Relaxed structures: Fm-3m Rh(110) on F-43m CdTe(110)

3 cells of Rh(110) on 1 of CdTe(110), with [1-1-2] along [1-10]; the film is strained by −0.7% and −0.7% in the plane and +0.7% along its normal. The learned potential PET-MAD placed the film on the substrate, for up to three pairs of terminations. DFT then relaxed up to 6 Å on each side of the interface, with the rest of the substrate held and the rest of the film rigid, and the same atoms of each slab alone.

The interface (Cd10Rh27Te10), relaxed in r2SCAN+rVV10:
47
Lattice="4.6152 0 0 0 6.5269 0 0 0 48" pbc="T T F"
Te 4.613 5.041 7.328
Cd 2.304 3.733 8.134
Cd 4.614 6.459 9.748
Te 2.305 1.579 9.876
Cd 2.308 3.264 12.139
Te 0 4.895 12.139
Cd 0 0 14.446
Te 2.308 1.632 14.446
Cd 2.308 3.264 16.754
Te 0 4.895 16.754
Cd 0 0 19.062
Te 2.308 1.632 19.062
Cd 2.308 3.264 21.369
Te 0 4.895 21.369
Cd 0 0 23.677
Te 2.308 1.632 23.677
Cd 2.267 3.311 25.928
Te 4.579 4.926 25.971
Cd 0.376 6.024 28.524
Te 2.194 2.094 28.59
Rh 4.425 1.921 29.984
Rh 2.774 6.309 30.048
Rh 1.36 4.072 30.11
Rh 3.634 4.113 31.353
Rh 0.513 6.255 31.398
Rh 2.095 1.918 31.457
Rh 4.401 1.928 32.741
Rh 1.315 4.095 32.744
Rh 2.841 6.27 32.731
Rh 2.085 1.918 34.096
Rh 3.626 4.095 34.081
Rh 0.535 6.272 34.084
Rh 4.389 1.918 35.431
Rh 1.312 4.093 35.431
Rh 2.85 6.269 35.431
Rh 2.081 1.917 36.729
Rh 3.619 4.093 36.729
Rh 0.542 6.268 36.729
Rh 4.391 1.918 38.104
Rh 1.314 4.093 38.104
Rh 2.852 6.269 38.104
Rh 2.082 1.915 39.468
Rh 3.621 4.091 39.468
Rh 0.544 6.267 39.468
Rh 4.391 1.914 40.683
Rh 1.315 4.09 40.683
Rh 2.853 6.265 40.683

The strained slab of Fm-3m Rh(110) alone (Rh27), relaxed in r2SCAN+rVV10:
27
Lattice="4.6152 0 0 0 6.5269 0 0 0 24" pbc="T T F"
Rh 4.389 1.92 6.737
Rh 1.312 4.096 6.737
Rh 2.85 6.271 6.737
Rh 2.081 1.92 7.964
Rh 3.619 4.096 7.964
Rh 0.543 6.271 7.964
Rh 4.388 1.92 9.315
Rh 1.312 4.096 9.315
Rh 2.85 6.272 9.315
Rh 2.081 1.921 10.688
Rh 3.619 4.096 10.688
Rh 0.542 6.272 10.688
Rh 4.388 1.921 12.011
Rh 1.311 4.096 12.011
Rh 2.85 6.272 12.011
Rh 2.08 1.92 13.309
Rh 3.619 4.096 13.309
Rh 0.542 6.271 13.309
Rh 4.39 1.921 14.684
Rh 1.313 4.096 14.684
Rh 2.852 6.272 14.684
Rh 2.082 1.918 16.049
Rh 3.62 4.094 16.049
Rh 0.543 6.27 16.049
Rh 4.391 1.917 17.263
Rh 1.314 4.093 17.263
Rh 2.853 6.268 17.263
